Relaxed surfaces of ZnGeN2 (I-42d)

Miller indices refer to the conventional cell with roughly a = 4.6 Å, c = 8.8 Å. A slab's termination, or an adsorbate's site, needn't be the most stable one. Unless it was free, the lattice is the bulk crystal's, which may come from another functional.

A (001) slab (12 Ge, 24 N and 12 Zn atoms), relaxed in r2SCAN with the first 16 atoms held:
48
Lattice="4.5519 0 0 0 9.1039 0 0 0 25.9612" pbc="T T F"
Ge 2.276 0 11.341
Zn 0 2.276 11.341
Ge 2.276 4.552 11.341
Zn 0 6.828 11.341
N 3.414 0.991 12.434
N 1.138 3.561 12.434
N 3.414 5.543 12.434
N 1.138 8.113 12.434
Ge 0 0 13.527
Zn 2.276 2.276 13.527
Ge 0 4.552 13.527
Zn 2.276 6.828 13.527
N 0.991 1.138 14.62
N 3.561 3.414 14.62
N 0.991 5.69 14.62
N 3.561 7.966 14.62
Ge 4.42 6.991 6.848
Ge 0.01 2.283 6.866
Zn 1.788 0.434 7.095
Zn 2.787 4.132 7.11
N 3.429 5.846 8.004
N 1.136 7.817 7.981
N 3.366 1.244 8.08
N 1.196 3.324 8.083
Zn 0.056 4.574 9.147
Ge 2.266 6.823 9.121
Ge 2.278 2.281 9.188
Zn 4.495 9.102 9.157
N 3.257 7.945 10.242
N 1.263 1.127 10.254
N 3.291 3.427 10.257
N 1.29 5.71 10.251
Ge 0 2.276 15.732
Zn 2.319 4.556 15.715
Ge 0 6.828 15.701
Zn 2.233 9.1 15.716
N 3.469 5.785 16.8
N 1.083 7.871 16.8
N 3.409 1.286 16.864
N 1.143 3.266 16.864
Zn 0.461 4.948 17.807
Zn 4.091 8.707 17.807
Ge 2.276 2.276 18.011
Ge 2.276 6.828 17.991
N 0.291 0.156 19.909
N 4.261 4.394 19.909
N 0.292 0.139 21.007
N 4.26 4.409 21.007
